Relaxed crystal structures

Sr10Mg5W3Mo2O30 (I4/m), relaxed in r2SCAN:
{"group": "I4/m", "cell": {"a": 5.566, "c": 39.827}, "sites": [["Sr", "4d", 0, 0.5, 0.25], ["Sr", "8g", 0, 0.5, 0.0501], ["Sr", "8g", 0, 0.5, 0.1504], ["Mg", "2a", 0, 0, 0], ["Mg", "4e", 0, 0, 0.2001], ["Mg", "4e", 0, 0, 0.3999], ["W", "2b", 0, 0, 0.5], ["W", "4e", 0, 0, 0.1001], ["Mo", "4e", 0, 0, 0.2999], ["O", "4e", 0, 0, 0.0519], ["O", "4e", 0, 0, 0.1484], ["O", "4e", 0, 0, 0.2518], ["O", "4e", 0, 0, 0.348], ["O", "4e", 0, 0, 0.4518], ["O", "8h", 0.2235, 0.2947, 0], ["O", "16i", 0.2049, 0.7232, 0.1001], ["O", "16i", 0.2061, 0.7247, 0.2999]]}

SrMg2Mo3O12 (R-3c), relaxed in r2SCAN:
{"group": "R-3c", "cell": {"a": 9.471, "c": 23.324}, "sites": [["Sr", "6b", 0, 0, 0], ["Mg", "12c", 0, 0, 0.141], ["Mo", "18e", 0.2865, 0, 0.25], ["O", "36f", 0.1786, 0.9939, 0.1884], ["O", "36f", 0.1817, 0.1572, 0.0825]]}

MgMo2O7 (P21), relaxed in r2SCAN:
{"group": "P2_1", "cell": {"a": 5.249, "b": 8.094, "c": 8.313, "beta": 103.41}, "sites": [["Mg", "2a", 0.2234, 0.25, 0.2421], ["Mo", "2a", 0.7788, 0.5107, 0.3795], ["Mo", "2a", 0.4103, 0.5782, -0.004], ["O", "2a", 0.3941, 0.058, 0.1442], ["O", "2a", 0.8631, 0.1975, 0.0869], ["O", "2a", 0.3158, 0.3795, 0.0389], ["O", "2a", 0.5931, 0.6471, 0.2096], ["O", "2a", 0.0717, 0.4554, 0.3295], ["O", "2a", 0.5908, 0.3357, 0.383], ["O", "2a", 0.1571, 0.1121, 0.4314]]}

SrMo2O7 (P21/c), relaxed in r2SCAN:
{"group": "P2_1/c", "cell": {"a": 7.748, "b": 6.378, "c": 14.044, "beta": 113.99}, "sites": [["Sr", "4e", 0.0759, 0.1451, 0.392], ["Mo", "4e", 0.3377, 0.618, 0.4014], ["Mo", "4e", 0.2784, 0.1472, 0.1688], ["O", "4e", 0.1152, 0.5743, 0.3026], ["O", "4e", 0.1386, 0.1498, 0.5886], ["O", "4e", 0.1726, 0.5928, 0.6236], ["O", "4e", 0.3502, 0.094, 0.9908], ["O", "4e", 0.3156, 0.6491, 0.9559], ["O", "4e", 0.2891, 0.1846, 0.293], ["O", "4e", 0.4677, 0.6579, 0.3125]]}

SrCr2O7 (P21/c), no spin, relaxed in r2SCAN:
{"group": "P2_1/c", "cell": {"a": 7.688, "b": 6.1, "c": 18.372, "beta": 115.16}, "sites": [["Sr", "4e", -0.0876, 0.1319, 0.3807], ["Cr", "4e", 0.2222, 0.6269, 0.3593], ["Cr", "4e", 0.3245, 0.2044, 0.0952], ["O", "4e", 0.1815, 0.6565, 0.2667], ["O", "4e", 0.1679, 0.1433, 0.5251], ["O", "4e", 0.2423, 0.5389, 0.5942], ["O", "4e", 0.1728, 0.1189, 0.8758], ["O", "4e", 0.0965, 0.7022, 0.8833], ["O", "4e", 0.3649, 0.3249, 0.178], ["O", "4e", 0.4661, 0.6864, 0.419]]}

SrMo2O7 (P21/c), relaxed in r2SCAN:
{"group": "P2_1/c", "cell": {"a": 8.268, "b": 6.254, "c": 18.457, "beta": 119.81}, "sites": [["Sr", "4e", 0.9815, 0.1125, 0.3864], ["Mo", "4e", 0.2453, 0.611, 0.3629], ["Mo", "4e", 0.2977, 0.1826, 0.1305], ["O", "4e", 0.0745, 0.619, 0.2589], ["O", "4e", 0.1256, 0.19, 0.5404], ["O", "4e", 0.2176, 0.5653, 0.6413], ["O", "4e", 0.2339, 0.1314, 0.9059], ["O", "4e", 0.2001, 0.6869, 0.9147], ["O", "4e", 0.32, 0.3522, 0.2088], ["O", "4e", 0.4817, 0.6569, 0.3734]]}

SrWMoO7 (P21/c), relaxed in r2SCAN:
{"group": "P2_1/c", "cell": {"a": 7.736, "b": 6.404, "c": 14.067, "beta": 115.25}, "sites": [["Sr", "4e", 0.0752, 0.1519, 0.3913], ["W", "4e", 0.3425, 0.6219, 0.4017], ["Mo", "4e", 0.2825, 0.1544, 0.1724], ["O", "4e", 0.1135, 0.5673, 0.3026], ["O", "4e", 0.1391, 0.1461, 0.5898], ["O", "4e", 0.1763, 0.5854, 0.6278], ["O", "4e", 0.3541, 0.0875, 0.9958], ["O", "4e", 0.3129, 0.6427, 0.9527], ["O", "4e", 0.2994, 0.1956, 0.2976], ["O", "4e", 0.4619, 0.6692, 0.3096]]}

SrMo2O7 (C2/c), relaxed in r2SCAN:
{"group": "C2/c", "cell": {"a": 9.764, "b": 11.943, "c": 10.196, "beta": 105.36}, "sites": [["Sr", "4e", 0, 0.1666, 0.25], ["Mo", "8f", 0.1423, 0.1373, 0.676], ["O", "4e", 0, 0.8025, 0.25], ["O", "8f", 0.0959, 0.1576, 0.5013], ["O", "8f", 0.1523, 0.0048, 0.2115], ["O", "8f", 0.1952, 0.2996, 0.2515]]}

SrMgMo4O14 (P-1), relaxed in r2SCAN:
{"group": "P-1", "cell": {"a": 7.718, "b": 6.02, "c": 13.69, "alpha": 87.84, "beta": 103.63, "gamma": 90.94}, "sites": [["Sr", "2i", 0.0974, 0.1656, 0.3941], ["Mg", "2i", 0.0812, 0.3701, 0.9136], ["Mo", "2i", 0.3693, 0.6333, 0.4071], ["Mo", "2i", 0.29, 0.8648, 0.891], ["Mo", "2i", 0.2368, 0.113, 0.1341], ["Mo", "2i", 0.2331, 0.3533, 0.6664], ["O", "2i", 0.1743, 0.5705, 0.3208], ["O", "2i", 0.1273, 0.8603, 0.7817], ["O", "2i", 0.1083, 0.1525, 0.5889], ["O", "2i", 0.0987, 0.3423, 0.0766], ["O", "2i", 0.1694, 0.6121, 0.6141], ["O", "2i", 0.1228, 0.8608, 0.116], ["O", "2i", 0.2459, 0.0861, 0.9651], ["O", "2i", 0.3592, 0.3938, 0.4931], ["O", "2i", 0.2785, 0.6127, 0.9545], ["O", "2i", 0.3265, 0.8742, 0.4593], ["O", "2i", 0.271, 0.1498, 0.2605], ["O", "2i", 0.1879, 0.3375, 0.786], ["O", "2i", 0.5207, 0.6824, 0.3141], ["O", "2i", 0.5129, 0.898, 0.8643]]}
